Relaxed structures from a DFT study of AlMe2Cl adsorbed on amorphous SiO2 with 2.1 OSiMe3 and 2.1 OH per nm²

They can include metastable forms and reference structures, such as a clean host or a free molecule. Learned potentials proposed many of the starting structures, and made any amorphous part.

A slab (AlC11ClH42O60Si32), relaxed in r2SCAN+rVV10 with the first 34 atoms held:
147
Lattice="12.0481 0 0 -0.1842 12.0409 0 0 0 35" pbc="T T F"
H 6.495 8.504 5
H 1.397 2.37 5.221
H 5.891 4.253 5.189
H 11.44 11.547 5.236
O 0.269 11.591 5.618
O 0.771 2.226 5.933
O 8.161 3.645 6.092
H 10.633 4.226 6.212
Si 6.606 3.958 6.436
Si 6.571 8.685 6.449
Si 0.771 0.764 6.654
O 7.192 10.182 6.744
H 2.94 4.14 6.884
Si 9.444 3.98 7.027
O 5.941 2.668 7.147
O 7.549 7.546 7.092
O 5.076 8.57 7.086
O 2.237 0.405 7.21
O 6.488 5.182 7.481
O 9.145 0.083 7.704
O 11.695 0.874 7.784
O 9.067 5.368 7.81
O 3.884 10.753 7.875
O 9.703 2.679 7.951
Si 7.654 6.183 7.968
Si 7.948 10.878 8
Si 3.326 0.06 8.346
Si 10.2 1.178 8.301
Si 4.285 9.267 8.312
O 8.806 9.659 8.647
O 2.967 8.441 8.835
O 6.863 11.426 9.101
O 5.329 9.28 9.562
O 2.308 11.819 9.685
Si 3.01 4.297 8.331
O 3.007 5.893 8.457
O 4.475 1.164 8.662
Si 5.368 2.517 8.677
O 4.382 3.748 8.986
O 1.8 3.603 9.16
O 7.319 6.437 9.534
Si 2.849 7.019 9.574
O 6.516 2.629 9.844
O 10.318 1.078 9.905
Si 9.211 9.472 10.207
O 1.412 6.792 10.288
O 10.703 9.992 10.447
O 11.724 3.239 10.551
O 4.144 7.021 10.568
Si 1.291 3.314 10.675
O 8.996 7.968 10.735
Si 7.108 11.472 10.698
O 9.039 3.158 10.794
Si 10.448 2.334 10.933
Si 4.948 8.403 10.906
Si 7.599 2.437 11.048
Si 7.642 7.1 10.965
Si 2.009 0.3 11.134
O 7.905 0.853 11.096
O 8.212 10.377 11.098
O 1.975 1.931 11.216
O 0.315 11.838 11.334
O 6.397 8.015 11.505
O 1.657 4.576 11.653
O 5.853 11.211 11.68
Si 1.146 6.125 11.75
O 3.925 9.245 11.825
Si 11.448 10.589 11.75
O 7.891 6.05 12.164
O 0.321 9.36 12.241
O 11.668 6.19 12.308
O 2.745 11.626 12.268
O 10.72 1.795 12.422
O 7.186 2.771 12.588
O 1.93 7.158 12.745
O 10.37 11.186 12.829
Si 3.345 10.27 12.936
Si 1.15 8.479 13.324
Si 5.954 11.188 13.322
Si 10.348 0.645 13.492
H 8.027 10.362 13.492
Si 8.24 6.312 13.731
O 6.264 0.65 13.839
O 9.681 7.03 13.82
O 7.138 10.171 13.824
O 8.797 0.916 13.878
Si 7.414 1.781 13.878
Si 11.23 6.585 13.852
O 2.272 9.496 13.877
O 4.568 10.644 13.907
H 7.119 8.335 14.07
O 0.038 7.903 14.341
O 7.151 7.406 14.394
O 8.293 4.995 14.611
O 11.29 0.75 14.777
H 7.565 4.391 14.825
O 11.537 5.372 14.828
H 2.082 3.702 15.039
O 7.22 2.597 15.247
H 0.665 2.679 15.317
Cl 5.096 5.348 15.447
H 10.649 9.742 15.409
H 4.166 8.708 15.642
H 1.455 10.855 15.62
H 4.456 1.145 15.796
C 1.304 3.444 15.763
H 2.23 6.534 15.936
H 9.264 10.649 16.041
Al 6.191 7.133 16.073
H 1.902 0.464 16.194
Si 0.331 4.96 16.208
C 10.325 10.429 16.193
Si 11.362 11.979 16.215
H 4.263 2.845 16.259
C 1.125 11.599 16.345
H 6.872 11.687 16.32
C 4.983 8.634 16.36
H 5.479 9.608 16.396
C 4.72 1.898 16.542
H 1.804 3.013 16.634
Si 6.561 2.058 16.71
C 1.478 6.337 16.704
H 0.944 7.267 16.912
C 7.282 0.381 17.096
H 10.315 3.995 17.133
H 8.29 6.012 17.115
H 10.41 9.898 17.145
H 8.363 0.408 17.231
H 4.522 8.487 17.344
H 1.362 11.211 17.34
H 10.122 1.602 17.401
C 7.639 6.855 17.357
H 8.268 7.754 17.384
H 4.289 1.583 17.497
C 11.083 4.673 17.51
C 11.058 1.079 17.603
H 2.022 6.051 17.61
H 11.827 1.837 17.76
H 6.594 4.267 17.798
H 10.592 5.615 17.767
H 6.845 0.005 18.026
C 7.049 3.296 17.998
H 8.131 3.435 18.043
H 11.494 4.248 18.427
H 7.275 6.701 18.377
H 10.939 0.526 18.538
H 6.716 2.962 18.984

A slab (AlC11ClH42O60Si32), relaxed in r2SCAN+rVV10 with the first 34 atoms held:
147
Lattice="12.0481 0 0 -0.1842 12.0409 0 0 0 35" pbc="T T F"
H 6.495 8.504 5
H 1.397 2.37 5.221
H 5.891 4.253 5.189
H 11.44 11.547 5.236
O 0.269 11.591 5.618
O 0.771 2.226 5.933
O 8.161 3.645 6.092
H 10.633 4.226 6.212
Si 6.606 3.958 6.436
Si 6.571 8.685 6.449
Si 0.771 0.764 6.654
O 7.192 10.182 6.744
H 2.94 4.14 6.884
Si 9.444 3.98 7.027
O 5.941 2.668 7.147
O 7.549 7.546 7.092
O 5.076 8.57 7.086
O 2.237 0.405 7.21
O 6.488 5.182 7.481
O 9.145 0.083 7.704
O 11.695 0.874 7.784
O 9.067 5.368 7.81
O 3.884 10.753 7.875
O 9.703 2.679 7.951
Si 7.654 6.183 7.968
Si 7.948 10.878 8
Si 3.326 0.06 8.346
Si 10.2 1.178 8.301
Si 4.285 9.267 8.312
O 8.806 9.659 8.647
O 2.967 8.441 8.835
O 6.863 11.426 9.101
O 5.329 9.28 9.562
O 2.308 11.819 9.685
Si 3.009 4.297 8.332
O 3.005 5.893 8.459
O 4.475 1.164 8.662
Si 5.368 2.518 8.677
O 4.381 3.748 8.986
O 1.798 3.604 9.161
O 7.317 6.437 9.534
Si 2.848 7.02 9.576
O 6.516 2.631 9.843
O 10.318 1.079 9.905
Si 9.211 9.471 10.207
O 1.412 6.794 10.292
O 10.704 9.989 10.445
O 11.724 3.24 10.554
O 4.143 7.022 10.569
Si 1.291 3.315 10.677
O 8.995 7.968 10.735
Si 7.109 11.473 10.698
O 9.039 3.158 10.796
Si 10.448 2.334 10.935
Si 4.947 8.405 10.907
Si 7.599 2.437 11.047
Si 7.64 7.1 10.965
Si 2.007 0.301 11.134
O 7.905 0.854 11.094
O 8.212 10.377 11.098
O 1.975 1.931 11.217
O 0.313 11.839 11.33
O 6.396 8.017 11.505
O 1.659 4.577 11.655
Si 11.449 10.588 11.747
O 5.853 11.213 11.68
Si 1.147 6.125 11.755
O 3.922 9.247 11.825
O 7.888 6.05 12.164
O 0.327 9.361 12.237
O 11.67 6.187 12.316
O 2.742 11.627 12.269
O 10.721 1.792 12.423
O 7.183 2.77 12.588
O 1.931 7.159 12.751
O 10.37 11.182 12.825
Si 3.342 10.271 12.938
Si 1.15 8.482 13.325
Si 5.951 11.19 13.321
Si 10.344 0.64 13.488
H 8.025 10.362 13.489
Si 8.24 6.314 13.729
O 6.258 0.651 13.839
O 9.68 7.036 13.813
O 7.137 10.173 13.823
O 8.79 0.909 13.868
Si 7.411 1.779 13.877
Si 11.228 6.591 13.857
O 2.27 9.5 13.88
O 4.567 10.645 13.907
H 7.121 8.34 14.068
O 0.034 7.911 14.341
O 7.153 7.411 14.393
O 8.297 5 14.612
O 11.278 0.738 14.778
H 7.572 4.391 14.823
O 11.525 5.384 14.844
H 2.038 3.654 14.995
O 7.222 2.594 15.247
H 0.607 2.669 15.324
Cl 5.1 5.353 15.417
H 10.565 9.739 15.425
H 4.163 8.71 15.645
C 1.275 3.423 15.744
H 1.373 10.8 15.682
H 4.43 1.151 15.765
H 2.27 6.501 15.845
H 9.177 10.682 15.996
Al 6.19 7.132 16.067
H 4.247 2.865 16.179
Si 0.352 4.966 16.201
C 10.226 10.443 16.19
Si 11.295 11.972 16.228
H 1.847 0.396 16.278
H 6.827 11.688 16.329
C 4.984 8.634 16.359
H 5.481 9.607 16.394
C 1.043 11.546 16.406
C 4.688 1.921 16.496
H 1.789 2.989 16.606
C 1.548 6.321 16.645
Si 6.527 2.065 16.699
H 1.043 7.262 16.875
C 7.216 0.382 17.111
H 8.296 6.021 17.115
H 10.348 4.056 17.215
H 10.265 9.923 17.151
H 8.291 0.394 17.29
H 10.055 1.633 17.347
H 4.526 8.486 17.345
C 7.633 6.853 17.358
H 8.25 7.76 17.396
H 1.243 11.144 17.403
H 4.235 1.638 17.451
C 11.143 4.725 17.55
H 2.125 6.024 17.525
C 10.976 1.1 17.586
H 11.752 1.849 17.75
H 6.566 4.278 17.779
H 10.68 5.68 17.809
H 6.738 0.015 18.024
C 7.004 3.303 17.991
H 8.087 3.427 18.057
H 7.262 6.689 18.374
H 10.821 0.568 18.528
H 11.58 4.307 18.459
H 6.648 2.976 18.971

A slab (AlC11ClH42O60Si32), relaxed in r2SCAN+rVV10 with the first 34 atoms held:
147
Lattice="12.0481 0 0 -0.1842 12.0409 0 0 0 35" pbc="T T F"
H 6.495 8.504 5
H 1.397 2.37 5.221
H 5.891 4.253 5.189
H 11.44 11.547 5.236
O 0.269 11.591 5.618
O 0.771 2.226 5.933
O 8.161 3.645 6.092
H 10.633 4.226 6.212
Si 6.606 3.958 6.436
Si 6.571 8.685 6.449
Si 0.771 0.764 6.654
O 7.192 10.182 6.744
H 2.94 4.14 6.884
Si 9.444 3.98 7.027
O 5.941 2.668 7.147
O 7.549 7.546 7.092
O 5.076 8.57 7.086
O 2.237 0.405 7.21
O 6.488 5.182 7.481
O 9.145 0.083 7.704
O 11.695 0.874 7.784
O 9.067 5.368 7.81
O 3.884 10.753 7.875
O 9.703 2.679 7.951
Si 7.654 6.183 7.968
Si 7.948 10.878 8
Si 3.326 0.06 8.346
Si 10.2 1.178 8.301
Si 4.285 9.267 8.312
O 8.806 9.659 8.647
O 2.967 8.441 8.835
O 6.863 11.426 9.101
O 5.329 9.28 9.562
O 2.308 11.819 9.685
Si 3.012 4.304 8.329
O 3.036 5.899 8.463
O 4.472 1.162 8.659
Si 5.358 2.515 8.661
O 4.373 3.74 8.989
O 1.793 3.626 9.155
O 7.321 6.439 9.526
Si 2.86 7.025 9.575
O 6.528 2.639 9.787
O 10.327 1.083 9.904
Si 9.174 9.471 10.223
O 1.408 6.793 10.263
O 11.717 3.266 10.535
O 10.657 10.009 10.488
O 4.125 7.044 10.6
O 9.043 3.165 10.747
Si 1.282 3.323 10.664
Si 7.089 11.489 10.715
O 9.002 7.954 10.753
Si 10.45 2.347 10.922
Si 4.97 8.41 10.927
Si 7.602 2.455 10.982
Si 7.659 7.069 10.968
Si 1.978 0.305 11.116
O 7.912 0.877 11.072
O 8.156 10.359 11.098
O 1.961 1.94 11.207
O 0.278 11.863 11.281
O 6.415 7.969 11.497
O 1.645 4.584 11.654
Si 1.133 6.133 11.718
O 5.84 11.321 11.73
Si 11.419 10.631 11.763
O 3.988 9.286 11.863
O 7.926 5.91 12.066
O 11.643 6.202 12.259
O 0.312 9.409 12.255
O 2.672 11.61 12.259
O 10.76 1.813 12.408
O 7.107 2.863 12.483
O 1.892 7.163 12.735
O 10.408 11.248 12.885
Si 3.341 10.296 12.951
Si 1.135 8.501 13.309
O 9.394 4.144 13.44
Si 5.905 11.357 13.385
Si 10.299 0.705 13.493
Si 8.62 5.566 13.47
O 8.746 1.048 13.786
Si 7.391 1.922 13.792
Si 11.259 6.558 13.82
O 6.194 0.848 13.869
O 9.649 6.748 13.892
O 2.282 9.472 13.878
O 4.484 10.832 13.934
H 10.211 4.09 13.956
O 7.124 10.494 13.986
H 6.904 9.561 14.149
O -0.009 7.904 14.307
Cl 5.497 7.84 14.493
H 1.609 11.96 14.607
O 11.686 5.313 14.745
O 7.467 5.404 14.671
H 2.375 3.87 14.751
O 11.121 0.899 14.861
H 7.328 4.43 14.895
H 1.073 2.733 15.11
O 7.28 2.834 15.146
H 10.83 9.855 15.213
C 1.676 3.544 15.527
C 1.431 11.922 15.683
H 2.325 6.729 15.797
Al 6.617 6.617 15.895
H 8.665 8.175 16.035
Si 11.845 0 16.067
H 2.159 0.717 16.127
Si 0.601 4.955 16.068
H 1.874 10.997 16.056
H 4.784 1.313 16.182
C 10.809 10.392 16.162
H 7.222 11.804 16.192
H 4.597 5.069 16.253
H 2.264 3.141 16.354
H 9.76 10.513 16.445
H 8.903 0.623 16.538
C 1.609 6.432 16.568
Si 7.013 2.186 16.702
C 7.853 0.535 16.82
H 0.979 7.292 16.8
C 8.075 7.595 16.75
C 5.183 1.992 16.939
H 4.651 2.94 16.869
C 5.276 5.621 16.91
H 11.281 9.752 16.912
H 10.798 3.679 17.067
H 8.774 6.933 17.275
C 11.44 4.496 17.403
H 4.661 6.385 17.401
H 2.187 6.182 17.462
H 7.692 8.3 17.495
H 7.839 4.39 17.569
H 10.799 5.35 17.637
C 11.657 0.899 17.688
H 0.152 1.845 17.68
H 5.62 4.947 17.694
H 7.814 0.191 17.858
H 4.976 1.56 17.922
C 7.831 3.352 17.903
H 10.62 1.099 17.961
H 8.866 3.052 18.074
H 11.926 4.18 18.328
H 0.043 0.281 18.479
H 7.319 3.329 18.868

A slab (C9H36O60Si32), relaxed in r2SCAN+rVV10 with the first 34 atoms held:
137
Lattice="12.0481 0 0 -0.1842 12.0409 0 0 0 31" pbc="T T F"
H 6.495 8.504 5
H 1.397 2.37 5.221
H 5.891 4.253 5.189
H 11.44 11.547 5.236
O 0.269 11.591 5.618
O 0.771 2.226 5.933
O 8.161 3.645 6.092
H 10.633 4.226 6.212
Si 6.606 3.958 6.436
Si 6.571 8.685 6.449
Si 0.771 0.764 6.654
O 7.192 10.182 6.744
H 2.94 4.14 6.884
Si 9.444 3.98 7.027
O 5.941 2.668 7.147
O 7.549 7.546 7.092
O 5.076 8.57 7.086
O 2.237 0.405 7.21
O 6.488 5.182 7.481
O 9.145 0.083 7.704
O 11.695 0.874 7.784
O 9.067 5.368 7.81
O 3.884 10.753 7.875
O 9.703 2.679 7.951
Si 7.654 6.183 7.968
Si 7.948 10.878 8
Si 3.326 0.06 8.346
Si 10.2 1.178 8.301
Si 4.285 9.267 8.312
O 8.806 9.659 8.647
O 2.967 8.441 8.835
O 6.863 11.426 9.101
O 5.329 9.28 9.562
O 2.308 11.819 9.685
Si 3.013 4.297 8.333
O 3.021 5.894 8.457
O 4.475 1.161 8.662
Si 5.367 2.514 8.67
O 4.381 3.742 8.99
O 1.802 3.61 9.168
O 7.316 6.437 9.529
Si 2.857 7.019 9.573
O 6.531 2.623 9.815
O 10.334 1.085 9.905
Si 9.205 9.464 10.207
O 1.419 6.787 10.281
O 10.697 9.994 10.439
O 11.733 3.243 10.571
O 4.144 7.026 10.575
Si 1.299 3.317 10.684
O 9.006 7.958 10.722
Si 7.107 11.474 10.701
O 9.048 3.156 10.808
Si 10.457 2.333 10.943
Si 4.966 8.399 10.912
Si 7.607 2.428 11.017
Si 7.66 7.077 10.967
Si 2.012 0.298 11.135
O 7.937 0.85 11.066
O 8.191 10.357 11.102
O 1.982 1.93 11.223
O 0.318 11.835 11.337
O 6.412 7.996 11.502
O 1.668 4.58 11.662
Si 1.153 6.131 11.747
Si 11.443 10.587 11.741
O 5.858 11.273 11.71
O 3.959 9.251 11.845
O 7.941 6.005 12.127
O 0.316 9.361 12.244
O 11.675 6.206 12.293
O 2.751 11.623 12.268
O 10.731 1.785 12.433
O 7.122 2.748 12.538
O 1.941 7.168 12.738
O 10.348 11.181 12.802
Si 3.354 10.272 12.947
Si 1.153 8.484 13.323
H 7.96 10.243 13.367
Si 5.946 11.219 13.356
Si 10.307 0.627 13.473
Si 8.27 6.279 13.715
O 8.753 0.93 13.829
Si 7.382 1.795 13.845
Si 11.209 6.612 13.826
O 9.679 7.099 13.773
O 7.123 10.212 13.848
O 6.218 0.682 13.918
O 2.271 9.504 13.882
O 4.558 10.662 13.937
H 6.968 8.064 14.197
O 0.056 7.896 14.348
O 7.098 7.136 14.427
O 8.56 4.918 14.495
H 7.93 4.215 14.716
O 11.183 0.679 14.81
O 11.5 5.377 14.786
H 4.145 2.51 14.883
H 4.618 4.218 14.861
O 7.269 2.713 15.164
H 1.69 3.486 15.319
H 10.388 9.66 15.264
C 4.504 3.338 15.499
H 0.216 2.572 15.594
H 8.957 10.547 15.809
H 1.176 10.806 15.858
C 0.874 3.326 16.025
C 10 10.317 16.046
H 3.73 3.564 16.236
Si 11.019 11.862 16.243
Si -0.047 4.913 16.291
Si 6.095 2.925 16.355
H 1.94 6.393 16.365
H 1.536 0.34 16.636
C 0.748 11.47 16.613
H 5.643 0.518 16.694
H 6.806 5.25 16.8
H 1.3 2.927 16.95
H 9.824 3.946 16.881
C 1.068 6.226 17.002
H 10 9.746 16.979
H 0.548 7.181 17.107
H 9.461 1.258 17.23
C 5.976 1.344 17.326
C 10.485 4.682 17.342
C 6.674 4.345 17.398
H 9.924 5.617 17.424
C 10.448 0.911 17.55
H 0.847 10.975 17.582
H 6.94 1.072 17.763
H 11.06 1.791 17.751
H 7.622 4.128 17.893
H 1.43 5.931 17.991
H 5.26 1.446 18.145
H 5.934 4.563 18.172
H 10.731 4.343 18.351
H 10.321 0.365 18.488
